Relaxed structures from a DFT study of these cases:
- MoCl5 adsorbed on a full inhibitor layer of ethanol (bound by EtOH + OH* → C2H5O* + H2O; 4.1 per nm²) on amorphous TiO2 with 4.1 OH per nm²
- the reaction [C2H5O]* + MoCl5 → Cl* + [C2H5O]MoCl4 at a full inhibitor layer of ethanol (bound by EtOH + OH* → C2H5O* + H2O; 4.1 per nm²) on amorphous TiO2 with 4.1 OH per nm²
- the reaction MoCl5 → MoCl4* + Cl* at a full inhibitor layer of ethanol (bound by EtOH + OH* → C2H5O* + H2O; 4.1 per nm²) on amorphous TiO2 with 4.1 OH per nm²
- MoCl5 adsorbed on a full inhibitor layer of ethanol (bound by EtOH + OH* → C2H5O* + H2O; 4.1 per nm²), less one molecule per cell, on amorphous TiO2 with 4.1 OH per nm²
- the reaction MoCl5 → MoCl4* + Cl* at a full inhibitor layer of ethanol (bound by EtOH + OH* → C2H5O* + H2O; 4.1 per nm²), less one molecule per cell, on amorphous TiO2 with 4.1 OH per nm²
- the reaction [C2H5O]* + MoCl5 → Cl* + [C2H5O]MoCl4 at a full inhibitor layer of ethanol (bound by EtOH + OH* → C2H5O* + H2O; 4.1 per nm²), less one molecule per cell, on amorphous TiO2 with 4.1 OH per nm²
- the reaction O-H* + MoCl5 → O-MoCl4* + HCl at a full inhibitor layer of ethanol (bound by EtOH + OH* → C2H5O* + H2O; 4.1 per nm²), less one molecule per cell, on amorphous TiO2 with 4.1 OH per nm²

They can include metastable forms and reference structures, such as a clean host or a free molecule. Learned potentials proposed many of the starting structures, and made any amorphous part.

A slab (C10Cl4H25MoO75Ti36, net moment 1 μB), relaxed in r2SCAN+rVV10 with the first 47 atoms held:
151
Lattice="13 0 0 -6.5 11.2583 0 0 0 30" pbc="T T F"
O 7.145 3.862 6
O -3.152 5.491 6.403
O 4.19 3.112 6.476
O 3.922 0.177 6.751
Ti 8.773 4.061 6.781
O -2.293 8.465 6.923
O 9.6 2.466 7.042
Ti 5.65 3.967 7.07
Ti -2.344 6.75 7.475
Ti 3.905 1.723 7.724
O 5.365 5.664 7.66
Ti -2.189 10.043 7.885
O -0.652 6.258 7.987
Ti 9.406 1.253 8.396
O 8.118 4.448 8.43
O 4.618 8.38 8.356
O 4.009 11.092 8.418
O 5.609 2.754 8.466
O 7.615 0.843 8.588
O 2.293 1.978 8.579
O -0.467 9.516 8.633
O -3.709 9.711 8.83
Ti 5.281 6.845 9.042
O 4.681 0.531 9.054
O -3.212 6.684 9.059
O 7.301 7.459 9.077
O 1.489 4.777 9.332
O 6.505 10.214 9.357
Ti 4.756 9.804 9.48
Ti 6.247 1.338 9.596
Ti 8.244 5.801 9.605
Ti 0.101 5.889 9.558
Ti -5.105 9.102 9.731
O 9.809 2.031 9.945
O 3.756 6.204 9.909
Ti 1.299 1.832 10.098
Ti 0.307 9.35 10.187
O 2.165 9.78 10.227
O -0.526 1.768 10.281
O 6.402 5.481 10.282
O 0.693 7.411 10.531
Ti 2.87 4.807 10.566
O -1.097 5.112 10.661
O 4.293 3.589 10.766
O 5.373 8.192 10.752
O -0.17 11.157 10.923
O 1.778 0.325 10.963
Ti 10.986 1.39 11.181
O 6.795 2.585 11.213
O 8.91 5.059 11.159
O 1.803 3.071 11.331
O -1.376 8.978 11.275
O 4.425 10.707 11.251
Ti 5.789 4.258 11.446
O -4.394 8.713 11.423
Ti -2.445 4.933 11.83
Ti 2.686 10.05 11.971
O 8.845 0.714 12.127
O 10.673 3.054 12.13
O 1.932 5.436 12.102
Ti 5.045 7.518 12.346
Ti -2.824 8.607 12.291
O 4.597 5.608 12.408
Ti 1.457 7.252 12.372
O 3.131 8.113 12.377
O 0.944 9.418 12.43
O -2.425 6.763 12.522
Ti -0.725 10.485 12.643
Ti 2.183 0.148 12.732
O -2.696 10.591 12.735
Ti 7.579 1.767 12.778
O 11.919 1.211 13.019
O 6.779 6.931 12.98
Ti 1.782 3.477 13.19
O 6.139 0.841 13.371
O 6.183 4.085 13.422
O 5.53 8.93 13.474
O 2.208 1.723 13.565
O -5.539 10.345 13.576
O -2.252 4.738 13.817
O 0.565 7.03 13.846
Ti 5.491 10.813 13.833
Ti -1.552 2.939 13.867
O 3.62 10.394 13.862
O 8.424 2.957 14.027
O 0.176 3.545 13.971
Ti 7.343 8.317 13.962
O -1.118 9.188 14.02
O -3.723 8.191 14.051
Ti 4.596 5.094 14.248
O 3.099 4.161 14.287
Ti -2.945 6.439 14.337
O 8.278 0.53 14.808
Ti 7.357 4.29 14.822
O 8.451 5.713 14.808
O 4.272 6.77 14.804
Ti -0.16 8.285 15.195
O 10.62 2.294 15.346
O 1.537 9.008 15.406
O 12.344 0.005 15.498
Ti 2.777 10.234 15.503
O -1.606 6.752 15.6
Ti 8.88 1.863 15.748
O 6.823 8.094 15.675
H -2.928 10.143 15.72
H 0.54 5.114 15.792
O 6.813 2.449 15.936
O 5.814 4.765 15.856
Ti 5.06 7.807 16.139
H -5.244 10.876 16.079
H 0.926 2.074 16.207
H 4.773 0.007 16.382
O 4.132 9.308 16.379
C 0.333 0.027 16.503
H -1.843 4.941 16.568
C -2.484 10.524 16.642
C 0.211 5.581 16.719
C -1.273 5.866 16.694
O -0.716 8.884 16.816
H 0.793 6.493 16.891
O 9.307 0.421 16.989
C 0.543 1.438 17.007
Cl 3.722 2.995 17.163
H -3.255 11.023 17.234
Mo 5.956 3.266 17.287
Cl 8.673 3.878 17.251
H 6.513 10.609 17.305
H -0.393 1.863 17.372
C -1.862 9.401 17.449
H 0.436 4.91 17.552
H -1.604 6.354 17.614
H -2.591 8.591 17.598
H 1.271 1.434 17.821
O 4.938 7.094 17.769
H 4.552 11.198 17.945
C 10.111 0.44 18.178
H 2.332 7.671 18.174
H 10.32 1.484 18.429
H -1.56 9.764 18.438
Cl 6.198 1.406 18.645
H 2.726 6.056 18.798
C 2.849 7.127 18.968
C 4.319 7.486 18.978
H 2.604 9.992 19.004
Cl 6.116 4.677 19.055
H 4.455 8.565 19.115
C 2.887 11.001 19.306
H 8.487 0.286 19.586
H 4.838 6.976 19.796
H 2.384 7.387 19.921
H 3.543 10.931 20.177

A slab (C10H26O75Ti36), relaxed in r2SCAN+rVV10 with the first 47 atoms held:
147
Lattice="13 0 0 -6.5 11.2583 0 0 0 27.5" pbc="T T F"
O 7.145 3.862 6
O -3.152 5.491 6.403
O 4.19 3.112 6.476
O 3.922 0.177 6.751
Ti 8.773 4.061 6.781
O -2.293 8.465 6.923
O 9.6 2.466 7.042
Ti 5.65 3.967 7.069
Ti -2.344 6.75 7.476
Ti 3.905 1.723 7.724
O 5.365 5.664 7.66
Ti -2.189 10.043 7.885
O -0.652 6.258 7.987
Ti 9.406 1.253 8.396
O 8.118 4.448 8.43
O 4.618 8.38 8.356
O 4.009 11.092 8.418
O 5.609 2.754 8.466
O 7.615 0.843 8.588
O 2.293 1.978 8.579
O -0.467 9.516 8.633
O -3.709 9.711 8.83
Ti 5.281 6.845 9.042
O 4.681 0.531 9.054
O -3.212 6.684 9.059
O 7.301 7.459 9.077
O 1.489 4.777 9.332
O 6.505 10.214 9.357
Ti 4.756 9.804 9.48
Ti 6.247 1.338 9.596
Ti 8.244 5.801 9.605
Ti 0.101 5.889 9.558
Ti -5.105 9.102 9.731
O 9.809 2.031 9.945
O 3.756 6.204 9.909
Ti 1.299 1.832 10.098
Ti 0.307 9.35 10.187
O 2.165 9.78 10.227
O -0.526 1.768 10.281
O 6.402 5.481 10.282
O 0.693 7.411 10.531
Ti 2.87 4.807 10.566
O -1.097 5.112 10.661
O 4.293 3.589 10.766
O 5.373 8.192 10.752
O -0.17 11.157 10.923
O 1.778 0.325 10.963
O 6.789 2.584 11.07
O 8.908 5.027 11.148
Ti 10.989 1.408 11.193
O 1.803 3.074 11.331
O -1.366 8.971 11.307
O 4.404 10.717 11.268
O -4.403 8.728 11.427
Ti 5.798 4.27 11.452
Ti -2.445 4.926 11.824
Ti 2.685 10.071 11.953
O 1.987 5.447 12.125
O 8.808 0.709 12.168
O 10.688 3.047 12.153
Ti -2.852 8.588 12.297
O 4.691 5.627 12.382
Ti 1.471 7.258 12.368
Ti 5.056 7.541 12.376
O 3.142 8.166 12.411
O 0.944 9.405 12.426
O -2.474 6.756 12.509
Ti 7.504 1.833 12.642
Ti -0.725 10.431 12.638
Ti 2.19 0.136 12.725
O -2.686 10.571 12.753
O 6.816 7.004 12.986
O 11.932 1.202 13.071
Ti 1.87 3.482 13.195
O 6.32 3.932 13.329
O 6.277 0.769 13.446
O 2.236 1.704 13.549
O 5.494 8.983 13.529
O -5.54 10.36 13.587
O -2.205 4.75 13.793
O 0.509 7.025 13.79
Ti -1.455 2.976 13.878
O 0.264 3.582 13.983
Ti 7.345 8.365 13.996
Ti 5.493 10.84 13.95
O 8.374 2.624 14.114
O -3.713 8.193 14.066
O -1.052 9.25 14.09
O 3.566 10.56 14.084
Ti 4.755 5.01 14.213
O 3.228 4.08 14.267
Ti -2.948 6.423 14.356
O 4.359 6.732 14.716
H 7.188 0.366 14.839
O 8.538 5.643 14.927
Ti 7.455 4.182 15.011
Ti -0.121 8.251 15.223
O 10.775 2.441 15.412
O 7.895 0.347 15.515
O 1.593 8.844 15.484
O -1.598 6.748 15.614
O 6.005 11.251 15.595
O 5.892 4.724 15.677
O 6.842 8.061 15.701
Ti 2.812 10.124 15.686
Ti 9.042 1.909 15.793
H 0.514 5.115 15.876
H -5.018 10.833 15.91
H 1.206 2.043 15.99
Ti 5.098 7.649 16.137
H -2.547 9.771 16.21
C 0.634 0.021 16.445
O 8.163 3.252 16.517
O 4.154 9.144 16.48
H -1.89 4.959 16.61
C -1.313 5.882 16.733
C 0.168 5.584 16.797
O -0.77 8.928 16.799
C 0.957 1.439 16.863
O 9.674 0.414 16.969
H 0.752 6.493 16.984
C -2.064 9.381 17.118
H -6.076 10.637 17.308
H 0.111 1.898 17.375
H 1.818 1.438 17.535
H -2.675 8.535 17.465
H 0.371 4.909 17.631
H -1.657 6.394 17.636
O 4.964 6.777 17.694
H 5.107 0.038 17.832
H 4.925 11.099 17.863
C 10.585 0.505 18.06
H 10.965 1.532 18.106
C -1.992 10.455 18.185
H -2.993 10.815 18.429
H 3.372 7.5 18.77
C 4.338 7.005 18.936
H -1.533 10.063 19.095
C 9.881 0.129 19.346
H 3.009 10.363 19.285
H 4.143 6.029 19.393
H 5.398 8.823 19.379
H 9.036 0.792 19.537
C 5.215 7.849 19.837
H 6.174 7.357 20.001
H 10.574 0.193 20.188
H 4.732 8.007 20.803

A slab (C10Cl5H26MoO75Ti36, net moment 1 μB), relaxed in r2SCAN+rVV10 with the first 47 atoms held:
153
Lattice="13 0 0 -6.5 11.2583 0 0 0 30" pbc="T T F"
O 7.145 3.862 6
O -3.152 5.491 6.403
O 4.19 3.112 6.476
O 3.922 0.177 6.751
Ti 8.773 4.061 6.781
O -2.293 8.465 6.923
O 9.6 2.466 7.042
Ti 5.65 3.967 7.07
Ti -2.344 6.75 7.475
Ti 3.905 1.723 7.724
O 5.365 5.664 7.66
Ti -2.189 10.043 7.885
O -0.652 6.258 7.987
Ti 9.406 1.253 8.396
O 8.118 4.448 8.43
O 4.618 8.38 8.356
O 4.009 11.092 8.418
O 5.609 2.754 8.466
O 7.615 0.843 8.588
O 2.293 1.978 8.579
O -0.467 9.516 8.633
O -3.709 9.711 8.83
Ti 5.281 6.845 9.042
O 4.681 0.531 9.054
O -3.212 6.684 9.059
O 7.301 7.459 9.077
O 1.489 4.777 9.332
O 6.505 10.214 9.357
Ti 4.756 9.804 9.48
Ti 6.247 1.338 9.596
Ti 8.244 5.801 9.605
Ti 0.101 5.889 9.558
Ti -5.105 9.102 9.731
O 9.809 2.031 9.945
O 3.756 6.204 9.909
Ti 1.299 1.832 10.098
Ti 0.307 9.35 10.187
O 2.165 9.78 10.227
O -0.526 1.768 10.281
O 6.402 5.481 10.282
O 0.693 7.411 10.531
Ti 2.87 4.807 10.566
O -1.097 5.112 10.661
O 4.293 3.589 10.766
O 5.373 8.192 10.752
O -0.17 11.157 10.923
O 1.778 0.325 10.963
O 6.78 2.593 11.089
Ti 10.983 1.385 11.191
O 8.909 5.058 11.156
O 1.805 3.075 11.326
O -1.373 8.981 11.259
O 4.45 10.675 11.276
Ti 5.781 4.263 11.446
O -4.366 8.757 11.429
Ti -2.443 4.943 11.827
Ti 2.709 10.033 11.958
O 8.928 0.691 12.087
O 10.759 3.073 12.094
O 1.919 5.437 12.103
Ti 5.06 7.512 12.35
Ti -2.794 8.623 12.308
O 4.593 5.595 12.409
Ti 1.46 7.256 12.395
O 3.139 8.113 12.406
O 0.952 9.405 12.426
O -2.42 6.774 12.531
Ti 7.614 1.775 12.573
Ti 2.17 0.12 12.724
Ti -0.691 10.478 12.653
O -2.666 10.642 12.736
O 6.796 6.96 12.957
O 11.82 1.191 13.092
Ti 1.732 3.463 13.182
O 6.41 0.729 13.449
O 6.137 3.961 13.403
O 2.12 1.698 13.539
O 5.454 8.911 13.531
O 8.485 2.974 13.648
O -5.59 10.334 13.552
O -2.274 4.736 13.803
Ti -1.605 2.95 13.887
O 0.633 7.083 13.907
Ti 5.433 10.793 13.9
O 0.116 3.535 13.966
Ti 7.332 8.347 13.962
O -1.171 9.134 13.952
O 3.523 10.485 14.004
O -3.747 8.178 14.06
Ti 4.617 4.946 14.193
O 3.068 4.099 14.268
Ti -2.95 6.449 14.35
Ti 7.574 4.11 14.713
O 8.503 5.641 14.881
O 4.414 6.579 14.884
Ti -0.212 8.336 15.219
H 7.297 0.744 15.538
O 10.6 2.42 15.481
O 1.392 9.192 15.531
O 8.268 0.711 15.555
O -1.577 6.735 15.576
O 5.875 11.207 15.555
O 6.86 8.094 15.678
Ti 2.801 10.243 15.673
O 5.835 4.493 15.856
H 0.592 5.192 15.944
Cl 5.015 1.624 15.956
H 0.993 2.072 16.026
H -5.157 10.871 15.981
Ti 5.133 7.68 16.187
H -2.763 9.944 16.195
O 7.886 3.192 16.303
O 4.05 9.072 16.355
C 0.457 0.036 16.469
Ti 9.33 1.982 16.647
H -1.83 4.954 16.604
C -1.293 5.898 16.726
O -1.022 9.003 16.705
C 0.195 5.663 16.842
C 0.706 1.467 16.888
H 0.739 6.598 17.029
H -2.963 8.401 17.032
C -2.363 9.323 17.008
O 9.84 0.193 17.27
Mo 5.986 3.352 17.287
H 6.717 10.657 17.326
H -0.18 1.906 17.35
H 1.531 1.496 17.604
H -1.691 6.41 17.605
H 0.391 5.013 17.698
O 5.116 6.954 17.801
H 4.687 10.194 18.142
Cl 3.971 3.608 18.323
C -2.456 10.05 18.332
H -1.892 10.982 18.295
C 4.118 11.079 18.421
Cl 6.93 1.534 18.471
Cl 10.124 3.027 18.492
H 11.31 0.633 18.647
H -3.501 10.283 18.554
Cl 7.01 4.736 18.807
C 4.72 7.171 19.141
H 3.773 7.725 19.14
H -2.062 9.433 19.142
H 2.479 10.025 19.338
H 5.96 8.91 19.467
H 4.544 6.19 19.591
C 3.214 10.79 19.596
H 9.185 0.43 19.913
H 6.727 7.372 19.886
C 5.789 7.924 19.903
H 3.812 10.427 20.435
H 5.483 8.058 20.943

A slab (C10Cl5H26MoO75Ti36, net moment 1 μB), relaxed in r2SCAN+rVV10 with the first 47 atoms held:
153
Lattice="13 0 0 -6.5 11.2583 0 0 0 30" pbc="T T F"
O 7.145 3.862 6
O -3.152 5.491 6.403
O 4.19 3.112 6.476
O 3.922 0.177 6.751
Ti 8.773 4.061 6.781
O -2.293 8.465 6.923
O 9.6 2.466 7.042
Ti 5.65 3.967 7.07
Ti -2.344 6.75 7.475
Ti 3.905 1.723 7.724
O 5.365 5.664 7.66
Ti -2.189 10.043 7.885
O -0.652 6.258 7.987
Ti 9.406 1.253 8.396
O 8.118 4.448 8.43
O 4.618 8.38 8.356
O 4.009 11.092 8.418
O 5.609 2.754 8.466
O 7.615 0.843 8.588
O 2.293 1.978 8.579
O -0.467 9.516 8.633
O -3.709 9.711 8.83
Ti 5.281 6.845 9.042
O 4.681 0.531 9.054
O -3.212 6.684 9.059
O 7.301 7.459 9.077
O 1.489 4.777 9.332
O 6.505 10.214 9.357
Ti 4.756 9.804 9.48
Ti 6.247 1.338 9.596
Ti 8.244 5.801 9.605
Ti 0.101 5.889 9.558
Ti -5.105 9.102 9.731
O 9.809 2.031 9.945
O 3.756 6.204 9.909
Ti 1.299 1.832 10.098
Ti 0.307 9.35 10.187
O 2.165 9.78 10.227
O -0.526 1.768 10.281
O 6.402 5.481 10.282
O 0.693 7.411 10.531
Ti 2.87 4.807 10.566
O -1.097 5.112 10.661
O 4.293 3.589 10.766
O 5.373 8.192 10.752
O -0.17 11.157 10.923
O 1.778 0.325 10.963
O 6.779 2.597 11.085
Ti 10.983 1.386 11.189
O 8.907 5.061 11.159
O 1.807 3.075 11.327
O -1.365 8.981 11.283
O 4.455 10.672 11.277
Ti 5.781 4.263 11.446
O -4.369 8.75 11.426
Ti -2.443 4.942 11.826
Ti 2.711 10.031 11.958
O 8.928 0.687 12.077
O 10.749 3.072 12.093
O 1.917 5.441 12.102
Ti 5.06 7.508 12.347
Ti -2.805 8.619 12.31
O 4.59 5.593 12.411
Ti 1.457 7.256 12.398
O 3.136 8.106 12.405
O 0.953 9.394 12.422
O -2.416 6.774 12.531
Ti 7.611 1.769 12.562
Ti 2.175 0.118 12.724
Ti -0.686 10.459 12.67
O -2.666 10.627 12.748
O 6.795 6.954 12.954
O 11.83 1.201 13.079
Ti 1.732 3.459 13.183
O 6.136 3.957 13.404
O 6.421 0.723 13.455
O 2.122 1.695 13.54
O 5.455 8.905 13.529
O -5.588 10.33 13.545
O 8.48 2.957 13.651
O -2.276 4.734 13.8
Ti -1.608 2.948 13.886
O 0.627 7.064 13.917
Ti 5.441 10.797 13.875
O 0.114 3.533 13.96
Ti 7.329 8.343 13.96
O -1.148 9.163 14.015
O 3.539 10.499 13.975
O -3.748 8.178 14.053
Ti 4.617 4.942 14.194
O 3.067 4.095 14.269
Ti -2.959 6.443 14.346
Ti 7.572 4.097 14.716
O 8.493 5.632 14.877
O 4.417 6.569 14.898
Ti -0.171 8.307 15.233
H 7.315 0.758 15.449
O 1.452 9.191 15.392
O 10.602 2.428 15.483
O 5.855 11.215 15.534
O 8.274 0.698 15.581
O -1.614 6.746 15.584
Ti 2.821 10.248 15.646
O 6.865 8.089 15.676
O 5.83 4.473 15.857
Cl 5.012 1.598 15.984
H 0.956 2.087 16.031
H 0.373 4.993 15.985
H -5.179 10.89 15.962
Ti 5.138 7.681 16.192
O 7.884 3.18 16.309
H -2.996 10.116 16.301
O 4.058 9.073 16.353
C 0.433 0.044 16.453
H -2.061 5.025 16.648
Ti 9.336 1.979 16.655
C -1.424 5.908 16.752
O -0.728 8.857 16.85
C 0.674 1.472 16.886
C 0.027 5.509 16.881
H -3.451 8.556 17.008
H 0.667 6.38 17.063
C -3.016 9.534 17.225
O 9.852 0.199 17.276
Mo 5.983 3.342 17.293
H 6.697 10.654 17.303
H -0.214 1.902 17.353
H 1.499 1.499 17.602
H -1.768 6.479 17.618
H 0.141 4.841 17.738
O 5.126 6.963 17.81
C -1.612 9.419 17.785
H -3.662 10.043 17.945
H -1.231 10.412 18.052
H 4.685 10.189 18.151
Cl 3.968 3.618 18.323
C 4.122 11.078 18.428
Cl 6.92 1.534 18.499
Cl 10.121 3.024 18.505
H 11.321 0.626 18.66
H -1.6 8.803 18.693
Cl 7.007 4.738 18.802
C 4.69 7.179 19.138
H 3.752 7.747 19.11
H 2.473 10.035 19.338
H 5.959 8.891 19.502
H 4.486 6.199 19.577
C 3.213 10.794 19.601
H 9.19 0.438 19.918
C 5.745 7.913 19.939
H 6.669 7.336 19.965
H 3.805 10.424 20.441
H 5.399 8.062 20.963

A slab (C10H26O75Ti36), relaxed in r2SCAN+rVV10 with the first 47 atoms held:
147
Lattice="13 0 0 -6.5 11.2583 0 0 0 27.5" pbc="T T F"
O 7.145 3.862 6
O -3.152 5.491 6.403
O 4.19 3.112 6.476
O 3.922 0.177 6.751
Ti 8.773 4.061 6.781
O -2.293 8.465 6.923
O 9.6 2.466 7.042
Ti 5.65 3.967 7.069
Ti -2.344 6.75 7.476
Ti 3.905 1.723 7.724
O 5.365 5.664 7.66
Ti -2.189 10.043 7.885
O -0.652 6.258 7.987
Ti 9.406 1.253 8.396
O 8.118 4.448 8.43
O 4.618 8.38 8.356
O 4.009 11.092 8.418
O 5.609 2.754 8.466
O 7.615 0.843 8.588
O 2.293 1.978 8.579
O -0.467 9.516 8.633
O -3.709 9.711 8.83
Ti 5.281 6.845 9.042
O 4.681 0.531 9.054
O -3.212 6.684 9.059
O 7.301 7.459 9.077
O 1.489 4.777 9.332
O 6.505 10.214 9.357
Ti 4.756 9.804 9.48
Ti 6.247 1.338 9.596
Ti 8.244 5.801 9.605
Ti 0.101 5.889 9.558
Ti -5.105 9.102 9.731
O 9.809 2.031 9.945
O 3.756 6.204 9.909
Ti 1.299 1.832 10.098
Ti 0.307 9.35 10.187
O 2.165 9.78 10.227
O -0.526 1.768 10.281
O 6.402 5.481 10.282
O 0.693 7.411 10.531
Ti 2.87 4.807 10.566
O -1.097 5.112 10.661
O 4.293 3.589 10.766
O 5.373 8.192 10.752
O -0.17 11.157 10.923
O 1.778 0.325 10.963
O 6.79 2.589 11.061
O 8.909 5.029 11.15
Ti 10.99 1.407 11.191
O 1.798 3.081 11.328
O -1.354 8.962 11.337
O 4.403 10.719 11.262
Ti 5.799 4.269 11.45
O -4.429 8.716 11.43
Ti -2.444 4.92 11.823
Ti 2.683 10.083 11.952
O 1.987 5.455 12.124
O 8.804 0.704 12.162
O 10.685 3.044 12.155
Ti -2.871 8.577 12.28
O 4.693 5.626 12.392
Ti 1.48 7.268 12.369
Ti 5.062 7.542 12.372
O 3.143 8.156 12.413
O 0.95 9.388 12.42
O -2.464 6.753 12.507
Ti 7.494 1.831 12.634
Ti 2.21 0.142 12.725
Ti -0.72 10.409 12.675
O -2.681 10.54 12.76
O 6.821 7.001 12.979
O 11.954 1.211 13.06
Ti 1.879 3.495 13.193
O 6.335 3.928 13.316
O 6.272 0.778 13.439
O 2.281 1.718 13.527
O 5.518 9.002 13.485
O -5.515 10.374 13.597
O -2.196 4.751 13.795
O 0.535 7.014 13.821
Ti -1.445 2.974 13.876
Ti 5.515 10.854 13.944
O 0.275 3.573 13.982
O -3.707 8.196 14.045
Ti 7.351 8.373 13.969
O 8.38 2.612 14.107
O 3.599 10.577 14.068
Ti 4.765 5.013 14.22
O -0.978 9.344 14.205
O 3.232 4.099 14.272
Ti -2.947 6.423 14.348
O 4.407 6.731 14.755
H 7.199 0.351 14.852
O 8.528 5.649 14.91
Ti 7.47 4.168 14.987
Ti -0.058 8.206 15.229
O 10.784 2.431 15.405
O 1.651 8.873 15.366
O 7.91 0.343 15.523
O 12.507 0.003 15.593
O -1.631 6.792 15.621
O 5.903 4.666 15.676
O 6.845 8.076 15.679
Ti 2.861 10.127 15.677
Ti 9.051 1.907 15.788
H 1.554 1.762 15.871
H -0.011 4.705 16.094
H -5.132 10.562 16.081
Ti 5.14 7.644 16.186
O 8.185 3.264 16.509
O 4.165 9.139 16.495
C -5.911 11.205 16.504
C 1.138 1.33 16.78
H -2.388 5.242 16.767
C -1.587 5.989 16.825
O 9.692 0.429 16.978
C -0.241 5.318 16.966
O -0.339 8.584 17.002
H 0.554 6.058 17.093
H 0.362 1.999 17.157
H 6.725 10.719 17.416
H 1.934 1.265 17.525
H 7.788 6.098 17.504
H 11.478 1.206 17.622
H -1.795 6.664 17.658
O 5.186 6.741 17.719
H -0.243 4.68 17.852
H 1.457 8.955 17.922
H 0.175 11.091 17.862
C 10.661 0.595 18.011
H 5.729 4.811 18.102
C 0.376 8.964 18.141
H 4.557 10.864 18.253
C 5.903 5.812 18.506
C 7.385 6.125 18.518
C -0.054 10.338 18.618
H -1.128 10.353 18.81
H 7.569 7.118 18.934
H 0.212 8.217 18.931
H 9.62 2.232 18.963
H 7.918 5.386 19.12
C 10.023 1.248 19.218
H 5.489 5.855 19.52
H 0.468 10.597 19.542
H 9.206 0.636 19.603
H 10.763 1.377 20.01

A slab (C10Cl5H26MoO75Ti36, net moment 1 μB), relaxed in r2SCAN+rVV10 with the first 47 atoms held:
153
Lattice="13 0 0 -6.5 11.2583 0 0 0 30" pbc="T T F"
O 7.145 3.862 6
O -3.152 5.491 6.403
O 4.19 3.112 6.476
O 3.922 0.177 6.751
Ti 8.773 4.061 6.781
O -2.293 8.465 6.923
O 9.6 2.466 7.042
Ti 5.65 3.967 7.07
Ti -2.344 6.75 7.475
Ti 3.905 1.723 7.724
O 5.365 5.664 7.66
Ti -2.189 10.043 7.885
O -0.652 6.258 7.987
Ti 9.406 1.253 8.396
O 8.118 4.448 8.43
O 4.618 8.38 8.356
O 4.009 11.092 8.418
O 5.609 2.754 8.466
O 7.615 0.843 8.588
O 2.293 1.978 8.579
O -0.467 9.516 8.633
O -3.709 9.711 8.83
Ti 5.281 6.845 9.042
O 4.681 0.531 9.054
O -3.212 6.684 9.059
O 7.301 7.459 9.077
O 1.489 4.777 9.332
O 6.505 10.214 9.357
Ti 4.756 9.804 9.48
Ti 6.247 1.338 9.596
Ti 8.244 5.801 9.605
Ti 0.101 5.889 9.558
Ti -5.105 9.102 9.731
O 9.809 2.031 9.945
O 3.756 6.204 9.909
Ti 1.299 1.832 10.098
Ti 0.307 9.35 10.187
O 2.165 9.78 10.227
O -0.526 1.768 10.281
O 6.402 5.481 10.282
O 0.693 7.411 10.531
Ti 2.87 4.807 10.566
O -1.097 5.112 10.661
O 4.293 3.589 10.766
O 5.373 8.192 10.752
O -0.17 11.157 10.923
O 1.778 0.325 10.963
O 6.79 2.592 11.088
Ti 10.991 1.41 11.191
O 8.909 5.035 11.152
O 4.397 10.729 11.247
O 1.794 3.083 11.331
O -1.353 8.958 11.341
O -4.442 8.721 11.438
Ti 5.792 4.271 11.452
Ti -2.442 4.921 11.823
Ti 2.695 10.072 11.947
O 1.98 5.459 12.119
O 8.821 0.697 12.183
O 10.679 3.045 12.164
O 4.674 5.63 12.347
Ti -2.876 8.58 12.275
Ti 1.482 7.27 12.365
Ti 5.064 7.554 12.377
O 3.144 8.164 12.391
O 0.952 9.382 12.417
O -2.457 6.757 12.503
Ti 7.507 1.812 12.643
Ti 2.234 0.161 12.731
Ti -0.711 10.396 12.691
O -2.673 10.529 12.77
O 6.826 6.989 12.965
O 11.966 1.219 13.059
Ti 1.882 3.505 13.202
O 6.273 0.767 13.443
O 6.252 3.956 13.377
O 5.591 9.063 13.373
O 2.332 1.742 13.527
O -5.462 10.41 13.649
O -2.159 4.765 13.788
O 0.553 7.005 13.829
Ti -1.447 2.978 13.882
Ti 7.356 8.373 13.936
Ti 5.555 10.873 13.948
O 0.282 3.555 13.997
O -3.705 8.19 14.044
O 8.335 2.654 14.104
O 3.642 10.553 14.057
Ti 4.751 5.069 14.175
O -0.947 9.35 14.235
O 3.221 4.157 14.278
Ti -2.92 6.425 14.346
O 4.441 6.872 14.561
H 7.213 0.318 14.83
O 8.561 5.622 14.904
Ti 7.417 4.224 15.017
Ti -0.014 8.193 15.238
O 1.699 8.889 15.333
O 10.732 2.451 15.392
O 7.948 0.325 15.474
O 12.503 0.025 15.609
O -1.633 6.814 15.633
O 6.769 8.03 15.616
O 5.906 4.981 15.674
Ti 2.916 10.118 15.662
Ti 9.006 1.921 15.784
H 1.572 1.758 15.903
H -5.155 10.561 16.132
H -0.246 4.593 16.232
Ti 5.1 7.505 16.156
O 4.26 9.045 16.419
O 8.086 3.263 16.503
C -5.93 11.22 16.54
C 1.135 1.34 16.809
H -2.578 5.405 16.823
O 9.707 0.42 16.945
C -1.698 6.059 16.872
O -0.225 8.515 17.021
C -0.44 5.254 17.077
H 0.362 2.022 17.168
H 0.422 5.909 17.21
Cl 3.128 6.22 17.205
H 7.645 6.338 17.193
H 6.683 10.753 17.45
H 1.916 1.275 17.569
H 11.406 1.301 17.692
H -1.845 6.789 17.67
H 7.855 8.684 17.926
H 1.586 8.998 17.85
C 10.644 0.586 18.014
H -0.535 4.649 17.981
O 5.829 6.875 17.99
C 7.251 6.636 18.165
C 0.546 8.795 18.156
H 4.624 10.879 18.185
H -0.017 10.871 18.293
C 7.929 7.889 18.666
Cl 5.084 4.107 18.798
H -4.013 7.677 18.838
H 0.59 7.902 18.797
H 7.36 5.803 18.859
C -0.023 9.975 18.917
H 9.438 2.025 19.086
H -1.051 9.773 19.223
C 9.927 1.063 19.257
Mo 4.4 6.244 19.284
H 9.169 0.341 19.563
H 7.49 8.221 19.607
Cl 3.757 8.44 19.625
H 0.572 10.164 19.813
H 10.638 1.182 20.077
Cl 2.561 5.477 20.422
Cl 5.794 6.338 21.101
